Relaxed structures from a DFT study of the reaction Si-H* + RuCp2 → Si-Ru(C5H5)* + CpH (ligand exchange on a hydrogen-ended surface) on Si(100)-(2×1), with one H on each dimer atom

They can include metastable forms and reference structures, such as a clean host or a free molecule. Learned potentials proposed many of the starting structures, and made any amorphous part.

A slab (C10H34RuSi56), relaxed in r2SCAN+rVV10 with the first 32 atoms held:
101
Lattice="10.8715 0 0 0 10.8715 0 0 0 27.5" pbc="T T F"
H 0.806 0.806 6.005
H 6.239 0.804 6
H 1.912 1.912 6.005
H 7.35 1.914 6
H 3.524 3.524 6.005
H 8.957 3.522 6
H 4.63 4.63 6.005
H 10.068 4.632 6
H 0.804 6.239 6
H 6.242 6.242 6.005
H 7.348 7.348 6.005
H 1.914 7.35 6
H 3.522 8.957 6
H 8.959 8.959 6.005
H 4.632 10.068 6
H 10.066 10.066 6.005
Si 0 0 6.928
Si 5.436 0 6.928
Si 2.718 2.718 6.928
Si 8.154 2.718 6.928
Si 0 5.436 6.928
Si 5.436 5.436 6.928
Si 2.718 8.154 6.928
Si 8.154 8.154 6.928
Si 4.077 1.359 8.287
Si 9.513 1.359 8.287
Si 1.359 4.077 8.287
Si 6.795 4.077 8.287
Si 4.077 6.795 8.287
Si 9.513 6.795 8.287
Si 1.359 9.513 8.287
Si 6.795 9.513 8.287
Si 8.129 0.024 9.643
Si 5.46 2.694 9.643
Si 10.848 2.741 9.643
Si 8.177 5.412 9.643
Si 2.695 5.458 9.643
Si 0.023 8.131 9.643
Si 5.412 8.177 9.643
Si 2.741 10.848 9.643
Si 1.359 1.359 10.916
Si 4.078 4.075 10.917
Si 6.795 6.795 10.916
Si 9.511 9.514 10.917
Si 6.795 1.359 11.086
Si 9.512 4.076 11.084
Si 1.359 6.795 11.083
Si 4.077 9.513 11.084
Si -0.001 0.001 12.231
Si 2.718 2.717 12.232
Si 5.437 5.435 12.231
Si 8.152 8.154 12.232
Si 5.436 0 12.488
Si 8.154 2.718 12.487
Si 0 5.436 12.483
Si 2.718 8.154 12.483
Si 9.59 1.282 13.727
Si 3.999 1.436 13.727
Si 1.436 4.001 13.722
Si 6.718 4.155 13.726
Si 4.153 6.717 13.721
Si 9.436 6.873 13.721
Si 6.872 9.435 13.727
Si 1.281 9.589 13.721
Si 2.207 0.505 14.943
Si 0.51 2.213 14.943
Si 4.927 3.227 14.944
Si 3.225 4.929 14.941
Si 7.649 5.946 14.942
Si 5.941 7.644 14.943
Si 10.365 8.661 14.941
Si 8.663 10.363 14.945
H 2.576 0.118 16.336
H 0.141 2.598 16.337
H 5.31 2.847 16.336
H 2.847 5.308 16.336
H 8.035 5.577 16.336
H 5.554 8.012 16.337
H 10.743 8.282 16.336
H 8.282 10.745 16.337
H 5.496 0.073 16.5
H 8.097 2.659 16.514
C 5.502 0.082 17.581
C 8.081 2.648 17.595
H 9.619 1.102 18.108
H 3.96 1.629 18.083
H 6.539 4.194 18.095
H 7.038 9.405 18.093
C 4.688 0.906 18.418
C 8.888 1.823 18.438
C 7.256 3.462 18.431
C 6.318 10.138 18.423
Ru 6.786 1.364 18.788
C 5.002 0.6 19.777
C 8.56 2.126 19.795
C 7.552 3.139 19.79
C 6.01 10.459 19.78
H 4.554 1.053 20.648
H 9 1.672 20.669
H 7.096 3.584 20.661
H 6.457 10.011 20.654

A slab (C10H34RuSi56), relaxed in r2SCAN+rVV10 with the first 32 atoms held:
101
Lattice="10.8715 0 0 0 10.8715 0 0 0 27.5" pbc="T T F"
H 0.806 0.806 6.005
H 6.239 0.804 6
H 1.912 1.912 6.005
H 7.35 1.914 6
H 3.524 3.524 6.005
H 8.957 3.522 6
H 4.63 4.63 6.005
H 10.068 4.632 6
H 0.804 6.239 6
H 6.242 6.242 6.005
H 7.348 7.348 6.005
H 1.914 7.35 6
H 3.522 8.957 6
H 8.959 8.959 6.005
H 4.632 10.068 6
H 10.066 10.066 6.005
Si 0 0 6.928
Si 5.436 0 6.928
Si 2.718 2.718 6.928
Si 8.154 2.718 6.928
Si 0 5.436 6.928
Si 5.436 5.436 6.928
Si 2.718 8.154 6.928
Si 8.154 8.154 6.928
Si 4.077 1.359 8.287
Si 9.513 1.359 8.287
Si 1.359 4.077 8.287
Si 6.795 4.077 8.287
Si 4.077 6.795 8.287
Si 9.513 6.795 8.287
Si 1.359 9.513 8.287
Si 6.795 9.513 8.287
Si 8.131 0.024 9.644
Si 5.461 2.695 9.643
Si 10.847 2.74 9.644
Si 8.177 5.411 9.643
Si 2.695 5.46 9.643
Si 0.023 8.132 9.643
Si 5.412 8.177 9.643
Si 2.74 10.849 9.643
Si 1.357 1.358 10.918
Si 4.08 4.078 10.915
Si 6.793 6.792 10.915
Si 9.514 9.515 10.918
Si 6.798 1.362 11.085
Si 9.51 4.074 11.086
Si 1.358 6.796 11.083
Si 4.076 9.513 11.083
Si -0.001 0.001 12.24
Si 2.72 2.719 12.225
Si 5.437 5.434 12.236
Si 8.152 8.152 12.226
Si 5.437 0.002 12.48
Si 8.155 2.717 12.495
Si 10.87 5.435 12.481
Si 2.716 8.155 12.485
Si 9.592 1.28 13.74
Si 4.003 1.44 13.718
Si 1.437 4 13.715
Si 6.717 4.155 13.736
Si 4.151 6.72 13.723
Si 9.431 6.869 13.718
Si 6.871 9.436 13.715
Si 1.282 9.589 13.731
Si 2.22 0.511 14.94
Si 0.518 2.217 14.946
Si 4.92 3.229 14.947
Si 3.219 4.931 14.939
Si 7.642 5.953 14.947
Si 5.939 7.653 14.939
Si 10.36 8.652 14.941
Si 8.654 10.355 14.947
H 2.61 0.138 16.333
H 0.163 2.601 16.343
H 5.28 2.853 16.344
H 2.835 5.307 16.333
H 8.016 5.595 16.345
H 5.564 8.037 16.333
H 10.732 8.263 16.334
H 8.267 10.712 16.344
H 8.385 2.497 16.382
H 0.047 10.807 17.17
C 8.25 2.661 17.441
H 9.742 4.269 17.896
H 6.624 1.215 17.972
C 10.753 0.128 18.219
C 8.968 3.601 18.242
C 7.316 1.983 18.282
H 1.37 1.738 18.673
H 9.125 9.555 18.741
C 0.585 1.082 19.016
Ru 9.336 1.592 18.998
C 9.805 10.334 19.052
C 7.455 2.506 19.605
C 8.476 3.505 19.58
C 0.07 1.005 20.346
C 9.921 0.004 20.368
H 8.814 4.087 20.423
H 6.888 2.2 20.47
H 0.396 1.597 21.187
H 9.342 10.58 21.229

A slab (C10H34RuSi56), relaxed in r2SCAN+rVV10 with the first 32 atoms held:
101
Lattice="10.8715 0 0 0 10.8715 0 0 0 27.5" pbc="T T F"
H 0.806 0.806 6.005
H 6.239 0.804 6
H 1.912 1.912 6.005
H 7.35 1.914 6
H 3.524 3.524 6.005
H 8.957 3.522 6
H 4.63 4.63 6.005
H 10.068 4.632 6
H 0.804 6.239 6
H 6.242 6.242 6.005
H 7.348 7.348 6.005
H 1.914 7.35 6
H 3.522 8.957 6
H 8.959 8.959 6.005
H 4.632 10.068 6
H 10.066 10.066 6.005
Si 0 0 6.928
Si 5.436 0 6.928
Si 2.718 2.718 6.928
Si 8.154 2.718 6.928
Si 0 5.436 6.928
Si 5.436 5.436 6.928
Si 2.718 8.154 6.928
Si 8.154 8.154 6.928
Si 4.077 1.359 8.287
Si 9.513 1.359 8.287
Si 1.359 4.077 8.287
Si 6.795 4.077 8.287
Si 4.077 6.795 8.287
Si 9.513 6.795 8.287
Si 1.359 9.513 8.287
Si 6.795 9.513 8.287
Si 8.131 0.024 9.644
Si 5.461 2.695 9.643
Si 10.847 2.741 9.644
Si 8.177 5.411 9.643
Si 2.695 5.46 9.643
Si 0.023 8.132 9.643
Si 5.412 8.177 9.643
Si 2.74 10.848 9.643
Si 1.357 1.358 10.919
Si 4.08 4.079 10.914
Si 6.794 6.792 10.916
Si 9.514 9.514 10.918
Si 6.798 1.362 11.085
Si 9.511 4.075 11.086
Si 1.358 6.796 11.083
Si 4.076 9.513 11.084
Si 10.87 0.001 12.24
Si 2.721 2.72 12.225
Si 5.437 5.435 12.236
Si 8.153 8.152 12.227
Si 5.438 0.002 12.48
Si 8.155 2.718 12.495
Si 10.87 5.436 12.481
Si 2.716 8.155 12.485
Si 9.592 1.281 13.74
Si 4.005 1.44 13.717
Si 1.438 4.001 13.714
Si 6.717 4.155 13.736
Si 4.151 6.72 13.724
Si 9.432 6.869 13.72
Si 6.872 9.436 13.716
Si 1.283 9.589 13.731
Si 2.222 0.511 14.938
Si 0.52 2.217 14.945
Si 4.922 3.228 14.947
Si 3.22 4.931 14.94
Si 7.641 5.953 14.947
Si 5.939 7.654 14.939
Si 10.361 8.653 14.943
Si 8.655 10.355 14.949
H 2.612 0.139 16.331
H 0.166 2.6 16.342
H 5.284 2.85 16.344
H 2.835 5.305 16.334
H 8.012 5.594 16.345
H 5.563 8.038 16.332
H 10.733 8.268 16.337
H 8.267 10.712 16.346
H 8.367 2.479 16.395
H 0.072 10.83 17.179
C 8.274 2.683 17.452
H 9.797 4.29 17.793
H 6.654 1.276 18.096
C 10.8 0.172 18.227
C 9.031 3.643 18.191
C 7.365 2.047 18.352
H 1.433 1.782 18.625
H 9.173 9.619 18.807
C 0.652 1.135 18.994
Ru 9.407 1.658 19.007
C 9.863 10.399 19.091
C 8.588 3.602 19.549
C 7.559 2.615 19.648
C 0.162 1.086 20.335
C 10.008 0.093 20.395
H 8.963 4.212 20.356
H 7.022 2.347 20.545
H 0.507 1.692 21.158
H 9.444 10.687 21.272

A slab (C10H34RuSi56), relaxed in r2SCAN+rVV10 with the first 32 atoms held:
101
Lattice="10.8715 0 0 0 10.8715 0 0 0 27.5" pbc="T T F"
H 0.806 0.806 6.006
H 6.239 0.804 6
H 1.912 1.912 6.006
H 7.35 1.914 6
H 3.524 3.524 6.006
H 8.957 3.522 6
H 4.63 4.63 6.006
H 10.068 4.632 6
H 0.804 6.239 6
H 6.242 6.242 6.006
H 7.348 7.348 6.006
H 1.914 7.35 6
H 3.522 8.957 6
H 8.959 8.959 6.006
H 4.632 10.068 6
H 10.066 10.066 6.006
Si 0 0 6.928
Si 5.436 0 6.928
Si 2.718 2.718 6.928
Si 8.154 2.718 6.928
Si 0 5.436 6.928
Si 5.436 5.436 6.928
Si 2.718 8.154 6.928
Si 8.154 8.154 6.928
Si 4.077 1.359 8.287
Si 9.513 1.359 8.287
Si 1.359 4.077 8.287
Si 6.795 4.077 8.287
Si 4.077 6.795 8.287
Si 9.513 6.795 8.287
Si 1.359 9.513 8.287
Si 6.795 9.513 8.287
Si 8.13 0.024 9.644
Si 5.46 2.694 9.644
Si 10.848 2.741 9.644
Si 8.177 5.413 9.643
Si 2.695 5.459 9.644
Si 0.023 8.131 9.644
Si 5.413 8.178 9.643
Si 2.742 10.849 9.644
Si 1.359 1.359 10.917
Si 4.078 4.076 10.917
Si 6.795 6.795 10.916
Si 9.511 9.514 10.917
Si 6.795 1.359 11.086
Si 9.512 4.077 11.085
Si 1.359 6.795 11.083
Si 4.078 9.513 11.085
Si -0.001 0.002 12.232
Si 2.719 2.717 12.232
Si 5.437 5.436 12.232
Si 8.152 8.155 12.232
Si 5.436 0 12.488
Si 8.154 2.718 12.488
Si 0 5.436 12.484
Si 2.718 8.154 12.484
Si 9.59 1.282 13.727
Si 3.999 1.436 13.727
Si 1.437 4.001 13.722
Si 6.718 4.155 13.727
Si 4.153 6.718 13.722
Si 9.436 6.873 13.722
Si 6.872 9.436 13.728
Si 1.281 9.589 13.722
Si 2.208 0.505 14.943
Si 0.51 2.213 14.943
Si 4.927 3.227 14.945
Si 3.225 4.93 14.941
Si 7.649 5.946 14.943
Si 5.941 7.644 14.943
Si 10.365 8.661 14.942
Si 8.663 10.363 14.945
H 2.577 0.119 16.337
H 0.141 2.599 16.337
H 5.309 2.846 16.336
H 2.847 5.308 16.336
H 8.035 5.577 16.337
H 5.555 8.013 16.337
H 10.743 8.283 16.336
H 8.282 10.745 16.337
H 5.499 0.072 16.508
H 8.089 2.657 16.514
C 5.507 0.079 17.589
C 8.078 2.648 17.594
H 9.623 1.108 18.104
H 3.964 1.624 18.096
H 6.532 4.19 18.098
H 7.046 9.403 18.096
C 4.693 0.901 18.429
C 8.891 1.828 18.436
C 7.253 3.46 18.433
C 6.325 10.135 18.429
Ru 6.791 1.363 18.794
C 5.011 0.594 19.787
C 8.568 2.133 19.793
C 7.557 3.142 19.792
C 6.019 10.453 19.787
H 4.565 1.046 20.66
H 9.013 1.682 20.667
H 7.102 3.587 20.663
H 6.47 10.007 20.66

A slab (C5H28RuSi56), relaxed in r2SCAN+rVV10 with the first 32 atoms held:
90
Lattice="10.8715 0 0 0 10.8715 0 0 0 27.5" pbc="T T F"
H 0.806 0.806 6.005
H 6.239 0.804 6
H 1.912 1.912 6.005
H 7.35 1.914 6
H 3.524 3.524 6.005
H 8.957 3.522 6
H 4.63 4.63 6.005
H 10.068 4.632 6
H 0.804 6.239 6
H 6.242 6.242 6.005
H 7.348 7.348 6.005
H 1.914 7.35 6
H 3.522 8.957 6
H 8.959 8.959 6.005
H 4.632 10.068 6
H 10.066 10.066 6.005
Si 0 0 6.928
Si 5.436 0 6.928
Si 2.718 2.718 6.928
Si 8.154 2.718 6.928
Si 0 5.436 6.928
Si 5.436 5.436 6.928
Si 2.718 8.154 6.928
Si 8.154 8.154 6.928
Si 4.077 1.359 8.287
Si 9.513 1.359 8.287
Si 1.359 4.077 8.287
Si 6.795 4.077 8.287
Si 4.077 6.795 8.287
Si 9.513 6.795 8.287
Si 1.359 9.513 8.287
Si 6.795 9.513 8.287
Si 8.135 0.013 9.647
Si 5.458 2.704 9.638
Si 10.851 2.736 9.64
Si 8.181 5.404 9.631
Si 2.696 5.462 9.646
Si 5.415 8.175 9.644
Si 2.736 10.849 9.639
Si 0.016 8.141 9.66
Si 1.348 1.348 10.921
Si 4.075 4.079 10.923
Si 6.795 6.771 10.9
Si 9.473 9.487 10.96
Si 6.793 1.363 11.061
Si 9.518 4.075 11.071
Si 1.377 6.809 11.094
Si 4.079 9.526 11.076
Si 2.708 2.719 12.225
Si 5.444 5.441 12.232
Si 8.092 8.113 12.275
Si 10.85 10.868 12.251
Si 5.429 0.029 12.46
Si 8.156 2.71 12.463
Si 0.004 5.438 12.464
Si 2.758 8.166 12.504
Si 3.996 1.447 13.718
Si 1.454 4.032 13.708
Si 6.726 4.136 13.701
Si 9.429 6.832 13.719
Si 6.881 9.516 13.686
Si 1.291 9.596 13.728
Si 9.618 1.348 13.751
Si 4.242 6.764 13.751
Si 8.709 10.357 14.766
Si 2.205 0.527 14.944
Si 4.916 3.256 14.919
Si 3.236 4.977 14.905
Si 10.363 8.624 14.913
Si 0.54 2.268 14.956
Si 7.733 5.829 14.985
Si 5.906 7.353 15.368
Ru 7.042 9.288 16.126
H 2.59 0.154 16.342
H 5.291 2.91 16.326
H 2.847 5.325 16.305
H 8.215 5.322 16.308
H 10.714 8.285 16.327
H 5.25 0.661 16.449
H 0.171 2.642 16.356
H 5.252 6.694 16.564
C 5.83 10.823 17.017
H 4.385 9.137 17.319
H 7.758 1.036 17.379
C 7.153 0.155 17.526
C 5.37 9.546 17.484
C 6.432 8.937 18.214
C 7.534 9.853 18.227
H 6.407 7.964 18.679
H 8.496 9.675 18.683

A slab (C5H28RuSi56), relaxed in r2SCAN+rVV10 with the first 32 atoms held:
90
Lattice="10.8715 0 0 0 10.8715 0 0 0 27.5" pbc="T T F"
H 0.806 0.806 6.006
H 6.239 0.804 6
H 1.912 1.912 6.006
H 7.35 1.914 6
H 3.524 3.524 6.006
H 8.957 3.522 6
H 4.63 4.63 6.006
H 10.068 4.632 6
H 0.804 6.239 6
H 6.242 6.242 6.006
H 7.348 7.348 6.006
H 1.914 7.35 6
H 3.522 8.957 6
H 8.959 8.959 6.006
H 4.632 10.068 6
H 10.066 10.066 6.006
Si 0 0 6.928
Si 5.436 0 6.928
Si 2.718 2.718 6.928
Si 8.154 2.718 6.928
Si 0 5.436 6.928
Si 5.436 5.436 6.928
Si 2.718 8.154 6.928
Si 8.154 8.154 6.928
Si 4.077 1.359 8.287
Si 9.513 1.359 8.287
Si 1.359 4.077 8.287
Si 6.795 4.077 8.287
Si 4.077 6.795 8.287
Si 9.513 6.795 8.287
Si 1.359 9.513 8.287
Si 6.795 9.513 8.287
Si 8.129 0.021 9.643
Si 5.457 2.694 9.642
Si 10.856 2.725 9.637
Si 8.171 5.429 9.632
Si 2.693 5.462 9.643
Si 0.025 8.132 9.648
Si 5.414 8.178 9.653
Si 2.742 10.847 9.65
Si 1.354 1.344 10.938
Si 4.075 4.078 10.913
Si 6.808 6.808 10.934
Si 9.505 9.51 10.922
Si 9.519 4.088 11.032
Si 6.784 1.347 11.082
Si 1.367 6.802 11.089
Si 4.069 9.508 11.099
Si 2.727 2.711 12.234
Si 5.426 5.45 12.224
Si 8.188 8.143 12.267
Si 10.857 10.845 12.261
Si 8.127 2.776 12.414
Si 0.004 5.413 12.446
Si 2.694 8.177 12.518
Si 5.433 10.861 12.505
Si 9.622 1.435 13.64
Si 3.985 1.419 13.739
Si 1.468 4.031 13.709
Si 6.702 4.159 13.705
Si 4.182 6.754 13.727
Si 9.478 6.825 13.721
Si 1.197 9.549 13.797
Si 6.923 9.455 13.754
Si 2.175 0.498 14.946
Si 0.533 2.261 14.935
Si 4.927 3.219 14.933
Si 3.254 4.956 14.936
Si 7.671 5.917 14.93
Si 8.57 10.714 14.922
Si 5.998 7.648 14.976
Si 10.497 8.375 15.161
H 0.572 7.601 16.041
H 0.103 2.63 16.318
H 5.321 2.859 16.329
H 2.864 5.31 16.334
H 8.033 5.47 16.309
H 5.515 7.982 16.35
H 2.551 0.17 16.356
Ru 8.64 9.163 16.469
H 9.835 6.8 17.893
H 7.182 7.07 18.099
C 9.302 7.719 18.076
C 7.906 7.863 18.203
C 9.887 9.032 18.191
H 0.069 9.26 18.178
C 7.599 9.238 18.444
C 8.824 9.967 18.448
H 8.942 0.152 18.628
H 6.611 9.649 18.573
